Relaxed structures from a DFT study of one N2 molecule in hydrogenated amorphous silicon carbonitride (SiCN:H) with 39% H (modelled as Si36N22C28H54)

They can include metastable forms, forms that only their symmetry keeps from distorting, and reference structures, such as a clean host or a free molecule. Many lattices were held, and may come from another functional. Learned potentials proposed many of the starting structures, and made any amorphous part.

A cell of the film with one added N2 (28 C, 54 H, 24 N and 36 Si atoms), relaxed in r2SCAN+rVV10:
142
Lattice="11.5693 0.2679 -0.4327 0.2692 11.4984 0.0281 -0.4302 0.0328 11.6362" pbc="T T T"
C 7.865 11.095 0.095
H 8.251 3.412 0.244
Si 8.809 1.01 0.294
C 5.373 6.927 0.324
N 4.954 3.016 0.376
N 9.079 6.577 0.491
H 0.387 3.489 0.552
H 0.522 5.385 0.651
H 11.413 8.484 0.708
H 3.555 9.768 0.686
C 0.176 2.443 0.76
Si 3.409 3.704 0.931
C 8.005 2.618 0.966
H 11.011 2.731 1.132
Si 3.668 6.818 1.063
H 6.131 6.853 1.11
C 0.726 8.866 1.109
H 4.777 10.848 1.06
C 5.045 0.283 1.221
Si 1.759 1.536 1.172
Si 0.344 10.697 1.177
C 10.162 0.317 1.535
Si 6.269 3.106 1.54
Si 6.972 11.051 1.798
N 1.779 11.447 1.826
H 10.702 1.212 1.873
H 8.58 2.882 1.872
H 6.43 4.538 1.916
C 3.355 5.223 1.948
C 2.897 2.432 2.256
H 4.056 8.941 2.294
H 11.552 6.891 2.417
H 4.273 5.075 2.545
C 3.46 8.039 2.48
Si 4.304 1.271 2.59
Si 1.647 8.456 2.694
N 6.27 9.801 2.834
N 7.782 0.387 2.946
N 5.712 2.237 2.961
H 6.859 9.009 3.094
Si 9.677 11.281 3.209
H 9.623 9.793 3.279
Si 2.108 5.488 3.416
C 0.904 6.903 3.37
Si 2.109 11.339 3.506
H 5.623 6.76 3.652
N 1.451 9.784 3.804
Si 2.078 2.663 3.894
N 1.131 4.114 3.895
C 3.912 11.591 3.923
Si 6.867 1.448 3.981
Si 4.289 7.325 4.028
N 1.031 1.267 4.123
Si 5.335 10.385 4.231
H 7.315 3.625 4.256
H 0.639 7.035 4.429
N 7.718 2.772 4.643
N 3.329 5.918 4.637
H 10.753 5.721 4.667
H 1.156 9.502 4.726
N 10.532 11.728 4.776
Si 11.367 1.584 4.886
N 10.491 3.087 4.901
H 5.44 4.414 4.964
C 5.903 0.385 5.152
Si -0.029 4.218 5.232
C 4.739 8.805 5.159
H 9.54 8.636 5.252
C 3.218 2.777 5.429
Si 4.155 1.068 5.454
Si 4.056 4.536 5.489
H 8.57 5.595 5.555
Si 8.95 3.132 5.779
H 3.86 9.102 5.752
H 5.503 8.466 5.877
H 8.34 9.766 5.901
H 6.505 0.225 6.054
C 9.329 9.324 6.077
H 1.529 10.141 6.217
Si 10.654 10.631 6.216
H 0.794 8.518 6.304
C 8.666 4.875 6.375
N 0.931 4.215 6.678
N 0.73 1.448 6.787
H 1.494 5.06 6.797
C 0.791 9.524 6.751
N 3.807 0.29 6.943
Si 1.897 2.78 6.863
H 7.734 4.904 6.954
H 9.477 5.215 7.031
H 9.279 8.735 6.999
H 4.502 10.862 7.003
N 8.521 2.097 7.165
N 4.062 4.942 7.169
H 7.563 2.445 7.313
H 4.173 5.916 7.433
C 10.628 11.503 7.904
H 5.492 2.903 7.963
H 7.174 11.005 7.951
Si 0.327 0.842 8.341
H 2.886 8.649 8.298
Si 8.805 0.922 8.407
Si 4.312 3.731 8.377
Si 1.666 9.506 8.399
Si 3.29 0.782 8.492
C 2.809 2.618 8.476
H 0.625 5.961 8.733
N 7.75 11.328 8.723
H 11.087 5.004 8.938
C 2.047 11.267 8.885
H 9.283 8.601 9.201
H 5.572 1.116 9.316
H 10.833 6.733 9.299
Si 10.906 10.357 9.428
N 0.18 2.17 9.519
H 4.645 4.403 9.649
C 0.018 5.684 9.6
N 0.617 8.886 9.666
C 4.665 0.705 9.766
H 6.661 9.269 9.848
Si 1.777 2.697 10.046
C 9.407 9.373 9.977
H 5.163 11.144 9.992
H 8.509 2.656 10.073
Si 7.772 10.232 10.106
C 8.989 1.669 10.165
Si 10.79 1.833 10.431
H 3.575 9.462 10.632
Si 1.905 11.267 10.715
H 9.676 8.838 10.892
N 1.996 4.073 11.112
Si 1.042 5.528 11.134
C 0.043 11.29 11.08
C 2.307 1.379 11.249
H 5.111 6.149 11.241
Si 1.366 8.519 11.227
N 8.478 5.934 11.26
C 2.754 9.728 11.308
H 6.609 11.681 11.257
Si 4.144 1.399 11.428
N 2.005 6.931 11.433
H 5.09 7.913 11.44

A cell of the film with one added N2 (28 C, 54 H, 24 N and 36 Si atoms), relaxed in r2SCAN+rVV10:
142
Lattice="11.5693 0.2679 -0.4327 0.2692 11.4984 0.0281 -0.4302 0.0328 11.6362" pbc="T T T"
C 7.862 11.091 0.093
Si 8.807 1.006 0.296
H 8.27 3.417 0.272
C 5.358 6.911 0.303
N 4.951 3.013 0.376
H 0.387 3.487 0.552
H 0.476 5.386 0.589
H 11.406 8.484 0.699
H 3.552 9.766 0.685
C 0.175 2.442 0.762
Si 3.404 3.702 0.93
C 8.005 2.613 0.976
H 11.01 2.731 1.133
Si 3.661 6.814 1.061
H 6.134 6.828 1.072
C 0.721 8.866 1.107
H 4.773 10.845 1.058
C 5.042 0.28 1.221
Si 1.756 1.533 1.173
Si 0.341 10.695 1.176
C 10.159 0.314 1.535
Si 6.266 3.103 1.54
Si 6.967 11.044 1.796
N 1.776 11.444 1.826
H 10.699 1.21 1.872
H 8.57 2.859 1.894
H 6.425 4.535 1.918
C 3.349 5.22 1.947
C 2.894 2.428 2.255
H 4.05 8.937 2.291
H 11.551 6.881 2.397
H 4.266 5.072 2.544
C 3.455 8.035 2.477
Si 4.301 1.266 2.589
Si 1.641 8.452 2.691
N 6.263 9.795 2.832
N 7.778 0.378 2.946
N 5.709 2.231 2.961
H 6.853 9.004 3.095
Si 9.674 11.277 3.209
H 9.626 9.789 3.281
Si 2.103 5.484 3.414
C 0.896 6.897 3.36
Si 2.104 11.334 3.506
H 5.617 6.755 3.65
N 1.446 9.779 3.803
Si 2.075 2.659 3.893
N 1.127 4.11 3.893
C 3.907 11.587 3.923
Si 6.863 1.439 3.979
Si 4.283 7.321 4.026
N 1.026 1.264 4.123
Si 5.329 10.38 4.23
H 7.305 3.613 4.26
H 0.619 7.027 4.416
N 7.716 2.76 4.64
N 3.323 5.915 4.636
H 10.754 5.72 4.668
H 1.159 9.494 4.726
N 10.527 11.727 4.777
Si 11.363 1.583 4.886
N 10.487 3.086 4.902
H 5.435 4.413 4.961
C 5.899 0.378 5.15
Si -0.031 4.215 5.231
H 9.544 8.635 5.246
C 4.733 8.8 5.158
C 3.216 2.773 5.428
Si 4.152 1.064 5.453
Si 4.051 4.534 5.488
H 8.542 5.583 5.49
Si 8.945 3.134 5.776
H 3.855 9.097 5.751
H 5.498 8.46 5.874
H 8.34 9.751 5.915
H 6.503 0.218 6.051
C 9.334 9.315 6.078
H 1.528 10.143 6.216
Si 10.652 10.63 6.216
C 8.633 4.887 6.332
H 0.793 8.52 6.303
N 0.928 4.21 6.676
C 0.791 9.525 6.75
N 0.727 1.446 6.787
H 1.485 5.057 6.802
N 3.807 0.289 6.944
Si 1.896 2.777 6.862
H 7.689 4.916 6.89
H 9.424 5.261 6.993
H 9.298 8.719 6.996
H 4.503 10.862 7.005
N 8.53 2.122 7.181
N 4.057 4.942 7.166
H 7.588 2.501 7.36
H 4.147 5.919 7.426
C 10.624 11.503 7.903
H 5.497 2.921 7.989
H 7.164 11.019 7.952
Si 0.324 0.841 8.341
H 2.884 8.648 8.299
Si 8.804 0.926 8.408
Si 4.306 3.741 8.384
Si 1.664 9.507 8.399
Si 3.289 0.783 8.492
C 2.807 2.618 8.476
H 0.709 6.025 8.708
N 7.748 11.333 8.722
H 11.182 5.011 8.816
C 2.046 11.266 8.885
H 10.862 6.719 9.228
H 9.273 8.621 9.165
H 5.57 1.116 9.318
Si 10.903 10.356 9.427
N 0.179 2.167 9.521
C 0.073 5.695 9.535
H 4.617 4.425 9.654
N 0.615 8.887 9.665
C 4.663 0.703 9.767
H 6.655 9.272 9.841
Si 1.775 2.694 10.046
N 7.8 5.478 9.964
C 9.402 9.369 9.964
H 5.16 11.142 9.991
H 8.502 2.651 10.076
Si 7.769 10.232 10.102
C 8.987 1.667 10.168
Si 10.789 1.833 10.433
H 3.572 9.46 10.632
N 8.237 6.193 10.696
Si 1.902 11.265 10.715
H 9.662 8.802 10.863
N 1.992 4.071 11.111
Si 1.039 5.528 11.106
C 0.04 11.289 11.08
C 2.305 1.377 11.25
H 5.068 6.129 11.22
Si 1.361 8.518 11.227
C 2.751 9.726 11.307
H 6.607 11.677 11.256
Si 4.141 1.397 11.428
N 1.996 6.928 11.434
H 5.075 7.893 11.413

A cell of the film with one added N2 (28 C, 54 H, 24 N and 36 Si atoms), relaxed in r2SCAN+rVV10:
142
Lattice="11.5693 0.2679 -0.4327 0.2692 11.4984 0.0281 -0.4302 0.0328 11.6362" pbc="T T T"
C 7.865 11.101 0.1
Si 8.808 1.019 0.3
H 8.264 3.434 0.268
C 5.361 6.922 0.316
N 4.951 3.016 0.379
H 0.388 3.49 0.553
H 0.472 5.388 0.578
H 11.409 8.485 0.71
H 3.553 9.769 0.69
C 0.175 2.445 0.765
Si 3.404 3.705 0.933
C 8.006 2.629 0.976
H 11.01 2.737 1.135
Si 3.661 6.816 1.065
H 6.121 6.842 1.099
C 0.722 8.87 1.115
H 4.775 10.848 1.065
C 5.043 0.283 1.225
Si 1.756 1.536 1.177
Si 0.34 10.699 1.182
C 10.16 0.323 1.54
Si 6.266 3.11 1.544
N 9.104 6.706 1.575
Si 6.97 11.052 1.803
N 1.776 11.447 1.831
H 10.702 1.217 1.879
H 8.572 2.88 1.892
H 6.418 4.543 1.923
C 3.352 5.222 1.951
C 2.894 2.431 2.259
H 4.058 8.939 2.294
H 11.574 6.877 2.384
H 4.271 5.074 2.547
N 8.522 7.042 2.462
C 3.459 8.039 2.481
Si 4.302 1.271 2.593
Si 1.647 8.457 2.697
N 6.27 9.802 2.839
N 7.779 0.39 2.95
N 5.709 2.238 2.964
H 6.859 9.009 3.101
Si 9.674 11.284 3.214
H 9.622 9.796 3.282
Si 2.11 5.487 3.42
C 0.906 6.9 3.364
Si 2.107 11.338 3.51
H 5.62 6.756 3.651
N 1.45 9.782 3.81
Si 2.076 2.662 3.897
N 1.129 4.114 3.898
C 3.91 11.591 3.927
Si 6.863 1.45 3.984
Si 4.289 7.323 4.029
N 1.028 1.267 4.127
Si 5.333 10.384 4.234
H 7.288 3.627 4.281
H 0.612 7.027 4.415
N 7.713 2.774 4.645
N 3.329 5.917 4.642
H 10.752 5.721 4.668
H 1.166 9.497 4.734
N 10.528 11.729 4.781
Si 11.364 1.584 4.89
N 10.487 3.087 4.902
H 5.438 4.413 4.97
C 5.901 0.385 5.155
Si -0.031 4.216 5.233
H 9.532 8.642 5.246
C 4.739 8.803 5.161
C 3.216 2.776 5.433
Si 4.152 1.067 5.457
Si 4.053 4.536 5.495
H 8.558 5.593 5.531
Si 8.947 3.135 5.779
H 3.861 9.098 5.755
H 5.505 8.464 5.877
H 8.334 9.767 5.905
H 6.503 0.226 6.057
C 9.323 9.325 6.076
H 1.523 10.14 6.223
Si 10.649 10.631 6.22
H 0.787 8.517 6.309
C 8.652 4.883 6.359
N 0.925 4.209 6.68
N 0.726 1.446 6.791
H 1.478 5.058 6.814
C 0.785 9.522 6.756
N 3.805 0.289 6.947
Si 1.894 2.777 6.866
H 7.715 4.91 6.928
H 9.454 5.236 7.018
H 9.275 8.729 6.994
H 4.505 10.863 7.008
N 8.522 2.105 7.17
N 4.059 4.941 7.174
H 7.562 2.449 7.316
H 4.169 5.915 7.438
C 10.623 11.503 7.909
H 5.488 2.902 7.965
H 7.184 10.999 7.952
Si 0.323 0.84 8.345
H 2.88 8.646 8.303
Si 8.803 0.927 8.412
Si 4.309 3.729 8.38
Si 1.66 9.505 8.405
Si 3.287 0.781 8.496
C 2.805 2.616 8.479
H 0.736 6.076 8.716
N 7.748 11.335 8.729
H 11.245 5.009 8.77
C 2.044 11.265 8.889
H 10.853 6.691 9.217
H 9.268 8.618 9.177
H 5.569 1.113 9.32
Si 10.9 10.355 9.435
N 0.179 2.169 9.523
C 0.096 5.701 9.521
H 4.64 4.399 9.653
N 0.612 8.887 9.673
C 4.662 0.704 9.771
H 6.651 9.281 9.855
Si 1.776 2.695 10.049
C 9.398 9.367 9.974
H 5.158 11.143 9.998
H 8.509 2.663 10.078
Si 7.769 10.236 10.111
C 8.987 1.675 10.17
Si 10.789 1.836 10.437
H 3.57 9.461 10.636
Si 1.901 11.267 10.72
H 9.66 8.801 10.874
N 1.995 4.074 11.112
Si 1.041 5.531 11.103
C 0.038 11.291 11.085
H 5.091 6.145 11.231
Si 1.361 8.52 11.234
C 2.304 1.379 11.254
C 2.75 9.728 11.313
H 6.607 11.682 11.262
Si 4.141 1.399 11.432
N 1.996 6.931 11.44
H 5.078 7.909 11.436

A cell of the film with one added N2 (28 C, 54 H, 24 N and 36 Si atoms), relaxed in r2SCAN+rVV10:
142
Lattice="11.5693 0.2679 -0.4327 0.2692 11.4984 0.0281 -0.4302 0.0328 11.6362" pbc="T T T"
C 7.871 11.092 0.091
Si 8.815 1.008 0.291
H 8.272 3.424 0.261
C 5.369 6.915 0.308
N 4.957 3.002 0.369
H 0.39 3.479 0.549
H 0.492 5.374 0.599
H 11.415 8.475 0.703
H 3.558 9.757 0.681
C 0.181 2.433 0.757
Si 3.411 3.693 0.925
C 8.013 2.619 0.967
H 11.017 2.717 1.127
Si 3.669 6.805 1.056
H 6.13 6.826 1.09
C 0.728 8.858 1.107
H 4.78 10.835 1.058
C 5.048 0.271 1.217
Si 1.763 1.525 1.168
Si 0.347 10.688 1.173
C 10.166 0.311 1.532
Si 6.271 3.098 1.534
N 9.051 6.709 1.554
Si 6.977 11.043 1.793
N 1.782 11.436 1.823
H 10.709 1.204 1.871
H 8.579 2.868 1.885
H 6.419 4.53 1.911
C 3.36 5.211 1.942
C 2.901 2.42 2.251
H 4.066 8.928 2.284
H 11.579 6.872 2.385
H 4.279 5.063 2.538
C 3.468 8.028 2.472
Si 4.309 1.26 2.585
N 8.655 6.417 2.552
Si 1.655 8.447 2.688
N 6.278 9.791 2.83
N 7.786 0.379 2.942
N 5.716 2.226 2.954
H 6.878 9.011 3.105
Si 9.681 11.273 3.205
H 9.627 9.785 3.273
Si 2.118 5.477 3.412
C 0.915 6.89 3.359
Si 2.114 11.328 3.502
H 5.631 6.748 3.643
N 1.458 9.772 3.801
Si 2.083 2.652 3.889
N 1.137 4.104 3.891
C 3.917 11.581 3.918
Si 6.871 1.44 3.976
Si 4.298 7.313 4.021
N 1.035 1.257 4.119
H 7.331 3.618 4.238
Si 5.34 10.375 4.227
H 0.627 7.019 4.412
N 7.722 2.764 4.636
N 3.339 5.907 4.632
H 10.764 5.713 4.665
H 1.176 9.486 4.726
N 10.536 11.718 4.771
Si 11.371 1.574 4.881
N 10.496 3.078 4.895
H 5.447 4.401 4.963
C 5.908 0.377 5.147
Si -0.022 4.207 5.228
H 9.541 8.631 5.237
C 4.746 8.794 5.153
Si 4.159 1.057 5.449
C 3.223 2.765 5.425
Si 4.063 4.525 5.486
H 8.575 5.584 5.526
H 3.868 9.088 5.747
Si 8.954 3.125 5.772
H 5.512 8.454 5.869
H 8.342 9.752 5.903
H 6.51 0.216 6.05
C 9.333 9.312 6.069
H 1.53 10.131 6.215
Si 10.656 10.621 6.212
H 0.795 8.508 6.299
C 8.663 4.873 6.354
N 0.935 4.2 6.675
C 0.793 9.512 6.747
N 0.733 1.436 6.782
H 1.491 5.047 6.807
N 3.811 0.278 6.938
Si 1.902 2.767 6.858
H 7.722 4.902 6.919
H 9.463 5.221 7.018
H 9.291 8.714 6.986
H 4.507 10.85 6.997
N 8.526 2.091 7.157
N 4.066 4.929 7.166
H 7.563 2.43 7.299
H 4.178 5.903 7.431
H 7.187 10.991 7.945
C 10.63 11.492 7.901
H 5.496 2.889 7.957
Si 0.33 0.829 8.337
H 2.886 8.635 8.294
Si 8.809 0.916 8.402
Si 4.316 3.717 8.372
Si 1.667 9.493 8.396
Si 3.294 0.768 8.487
C 2.813 2.604 8.471
H 0.687 6.04 8.718
N 7.754 11.324 8.72
H 11.199 4.989 8.819
C 2.05 11.254 8.881
H 9.273 8.605 9.174
H 5.575 1.101 9.312
H 10.833 6.68 9.254
Si 10.906 10.344 9.426
N 0.186 2.157 9.515
C 0.066 5.682 9.545
H 4.649 4.387 9.644
N 0.618 8.875 9.663
C 4.668 0.69 9.762
H 6.657 9.271 9.847
Si 1.782 2.684 10.041
C 9.405 9.357 9.967
H 5.165 11.13 9.988
H 8.516 2.653 10.069
Si 7.776 10.226 10.103
C 8.994 1.665 10.161
Si 10.796 1.824 10.428
H 3.576 9.449 10.627
Si 1.907 11.255 10.711
H 9.664 8.795 10.87
N 1.999 4.061 11.105
Si 1.044 5.518 11.108
C 0.045 11.279 11.076
C 2.31 1.367 11.245
H 5.099 6.145 11.215
Si 1.366 8.508 11.225
C 2.756 9.716 11.303
H 6.614 11.675 11.253
Si 4.147 1.385 11.423
N 2.002 6.919 11.431
H 5.089 7.907 11.437

A cell of the film with one added N2 (28 C, 54 H, 24 N and 36 Si atoms), relaxed in r2SCAN+rVV10:
142
Lattice="11.5693 0.2679 -0.4327 0.2692 11.4984 0.0281 -0.4302 0.0328 11.6362" pbc="T T T"
C 7.861 11.118 0.038
Si 8.803 1.035 0.238
H 8.259 3.447 0.205
C 5.351 6.926 0.244
N 4.946 3.034 0.318
H 0.384 3.508 0.494
H 0.475 5.404 0.536
H 11.402 8.505 0.648
H 3.548 9.786 0.63
C 0.171 2.463 0.705
C 8.001 2.644 0.913
Si 3.4 3.723 0.874
Si 3.656 6.833 1.006
H 6.131 6.857 1.01
H 4.77 10.866 1.003
Si 1.752 1.554 1.117
H 11.005 2.754 1.074
C 0.717 8.887 1.054
Si 0.336 10.718 1.121
C 5.038 0.301 1.164
C 10.155 0.34 1.479
Si 6.262 3.127 1.482
Si 6.965 11.069 1.739
H 10.697 1.235 1.817
H 8.568 2.896 1.828
N 1.772 11.465 1.77
H 6.417 4.559 1.861
C 3.345 5.24 1.892
C 2.89 2.449 2.199
H 4.049 8.958 2.236
H 11.548 6.902 2.353
C 3.453 8.056 2.422
Si 4.298 1.289 2.532
H 4.263 5.091 2.488
Si 1.639 8.474 2.637
N 6.263 9.819 2.775
N 7.775 0.404 2.889
N 5.705 2.255 2.903
H 6.856 9.031 3.041
H 9.619 9.813 3.221
Si 9.67 11.301 3.152
C 0.897 6.919 3.311
Si 2.102 5.505 3.361
Si 2.103 11.356 3.449
H 5.616 6.776 3.592
N 1.446 9.8 3.749
C 3.636 0.111 3.838
Si 2.072 2.68 3.837
N 1.125 4.131 3.84
Si 6.859 1.465 3.921
Si 4.283 7.341 3.97
N 1.025 1.284 4.067
H 7.305 3.641 4.197
Si 5.327 10.402 4.173
H 0.625 7.051 4.368
N 7.711 2.788 4.581
H 10.752 5.739 4.616
N 3.324 5.935 4.581
H 1.165 9.515 4.674
N 10.525 11.747 4.72
Si 11.361 1.601 4.83
N 10.485 3.105 4.845
H 5.434 4.433 4.907
C 5.897 0.402 5.093
C 4.733 8.822 5.101
Si -0.033 4.235 5.177
H 9.534 8.662 5.183
Si 4.149 1.085 5.397
C 3.213 2.794 5.374
Si 4.051 4.553 5.435
H 8.573 5.609 5.462
Si 8.943 3.15 5.717
H 3.855 9.118 5.694
H 5.498 8.484 5.818
H 8.334 9.773 5.862
H 6.501 0.24 5.994
C 9.328 9.337 6.02
H 0.788 8.542 6.243
H 1.522 10.166 6.164
Si 10.647 10.65 6.16
C 8.641 4.898 6.292
N 0.925 4.228 6.623
N 0.724 1.464 6.731
C 0.785 9.545 6.695
Si 1.892 2.795 6.807
H 7.685 4.925 6.83
H 1.482 5.075 6.754
N 3.802 0.306 6.887
H 9.294 8.734 6.934
H 4.496 10.878 6.946
H 9.422 5.249 6.976
N 8.512 2.113 7.1
N 4.06 4.958 7.115
H 7.539 2.429 7.221
H 4.214 5.927 7.377
C 10.621 11.522 7.849
H 5.493 2.922 7.928
H 7.174 11.022 7.892
H 2.877 8.664 8.244
Si 0.321 0.858 8.286
Si 4.306 3.748 8.325
Si 1.658 9.524 8.344
Si 3.285 0.798 8.436
Si 8.798 0.946 8.351
C 2.804 2.634 8.419
H 0.692 6.064 8.657
N 7.744 11.352 8.667
H 11.187 5.027 8.759
C 2.041 11.284 8.83
H 9.264 8.643 9.104
H 10.841 6.726 9.188
H 5.566 1.129 9.261
N 7.35 6.18 9.387
Si 10.897 10.374 9.373
N 0.175 2.187 9.462
C 0.065 5.716 9.483
H 4.625 4.425 9.597
N 0.609 8.906 9.612
C 4.658 0.72 9.711
H 6.646 9.299 9.793
C 9.394 9.385 9.908
H 5.153 11.159 9.939
Si 1.772 2.714 9.989
H 8.504 2.683 10.018
Si 7.764 10.253 10.049
C 8.983 1.695 10.108
N 8.077 5.697 10.077
Si 10.784 1.855 10.376
H 3.566 9.479 10.576
Si 1.897 11.285 10.66
H 9.657 8.812 10.803
C 0.034 11.309 11.024
N 1.989 4.092 11.053
Si 1.034 5.548 11.051
H 6.335 0.203 11.171
C 2.3 1.397 11.194
H 5.059 6.132 11.174
Si 1.356 8.538 11.173
H 5.063 7.898 11.335
C 2.746 9.746 11.253
Si 4.137 1.417 11.371
N 1.991 6.949 11.38

A cell of the film with one added N2 (28 C, 54 H, 24 N and 36 Si atoms), relaxed in r2SCAN+rVV10:
142
Lattice="11.5693 0.2679 -0.4327 0.2692 11.4984 0.0281 -0.4302 0.0328 11.6362" pbc="T T T"
Si 4.552 1.37 -0.158
H 5.488 7.877 -0.164
C 7.847 11.108 0.145
Si 8.789 1.025 0.344
H 8.243 3.44 0.311
N 4.932 3.02 0.424
C 5.342 6.927 0.362
H 0.37 3.494 0.597
H 0.468 5.39 0.653
H 3.533 9.773 0.735
C 0.157 2.45 0.81
H 11.388 8.492 0.755
C 7.987 2.636 1.02
Si 3.386 3.71 0.979
Si 3.642 6.822 1.11
H 6.103 6.857 1.145
H 4.756 10.852 1.111
Si 1.737 1.541 1.223
H 10.99 2.744 1.179
C 0.702 8.874 1.159
Si 0.321 10.705 1.226
C 5.023 0.288 1.271
C 10.141 0.329 1.585
Si 6.247 3.115 1.589
N 8.885 6.504 1.768
Si 6.952 11.058 1.848
H 10.684 1.223 1.923
H 8.555 2.889 1.934
N 1.757 11.452 1.876
H 6.396 4.548 1.968
C 3.332 5.228 1.996
C 2.876 2.437 2.305
H 4.037 8.945 2.339
H 11.549 6.885 2.437
C 3.44 8.045 2.526
Si 4.283 1.276 2.639
H 4.251 5.08 2.592
N 8.549 6.973 2.719
Si 1.627 8.462 2.742
N 6.254 9.806 2.884
N 7.762 0.396 2.996
N 5.691 2.243 3.01
H 6.858 9.031 3.163
H 9.604 9.803 3.326
Si 9.656 11.29 3.258
C 0.886 6.906 3.411
Si 2.09 5.493 3.466
Si 2.088 11.343 3.556
H 5.602 6.762 3.694
C 3.622 0.098 3.944
Si 2.058 2.668 3.943
N 1.112 4.12 3.946
N 1.431 9.788 3.854
Si 6.845 1.456 4.029
Si 4.271 7.329 4.074
N 1.01 1.272 4.173
H 7.273 3.634 4.322
Si 5.315 10.391 4.279
H 0.597 7.034 4.464
N 7.696 2.781 4.689
H 10.737 5.728 4.72
N 3.311 5.923 4.686
H 1.151 9.502 4.78
N 10.51 11.735 4.826
Si 11.346 1.59 4.935
N 10.47 3.094 4.949
H 5.42 4.421 5.017
C 5.883 0.392 5.2
C 4.724 8.808 5.206
Si -0.047 4.223 5.283
H 9.52 8.647 5.284
Si 4.134 1.072 5.503
C 3.198 2.782 5.479
Si 4.035 4.542 5.54
H 8.544 5.604 5.58
Si 8.928 3.142 5.825
H 3.849 9.101 5.805
H 5.494 8.468 5.917
H 8.319 9.761 5.957
H 6.486 0.231 6.102
C 9.312 9.324 6.119
H 1.507 10.149 6.269
Si 10.632 10.637 6.264
C 8.636 4.89 6.407
H 0.772 8.526 6.351
N 0.909 4.216 6.73
N 0.709 1.452 6.836
C 0.769 9.53 6.8
Si 1.877 2.783 6.913
H 1.465 5.064 6.862
N 3.787 0.294 6.992
H 7.697 4.917 6.974
H 9.275 8.723 7.034
H 9.437 5.24 7.067
H 4.481 10.865 7.051
N 8.502 2.109 7.212
N 4.039 4.947 7.22
H 7.537 2.443 7.35
H 4.149 5.92 7.485
H 5.471 2.908 8.011
H 7.156 11.014 8
C 10.605 11.508 7.954
H 2.861 8.65 8.349
Si 0.305 0.845 8.391
Si 4.291 3.734 8.426
Si 1.642 9.51 8.449
Si 3.27 0.785 8.542
Si 8.784 0.933 8.456
C 2.789 2.62 8.525
H 0.657 6.066 8.772
N 7.729 11.342 8.773
H 11.178 5.007 8.869
C 2.026 11.27 8.935
H 9.246 8.626 9.219
H 10.802 6.694 9.312
H 5.55 1.12 9.367
Si 10.881 10.361 9.478
N 0.161 2.173 9.568
C 0.04 5.701 9.599
H 4.623 4.405 9.698
N 0.593 8.892 9.717
C 4.644 0.708 9.817
H 6.631 9.289 9.899
C 9.378 9.374 10.017
H 5.141 11.148 10.043
Si 1.757 2.7 10.094
H 8.491 2.669 10.122
C 8.969 1.681 10.214
Si 7.75 10.243 10.156
Si 10.77 1.84 10.481
H 3.551 9.466 10.681
Si 1.882 11.272 10.765
H 9.64 8.808 10.916
C 0.019 11.296 11.129
N 1.975 4.079 11.158
Si 1.019 5.535 11.161
H 6.319 0.192 11.279
C 2.285 1.384 11.299
H 5.077 6.144 11.284
Si 1.341 8.525 11.278
C 2.731 9.733 11.357
N 1.977 6.936 11.484
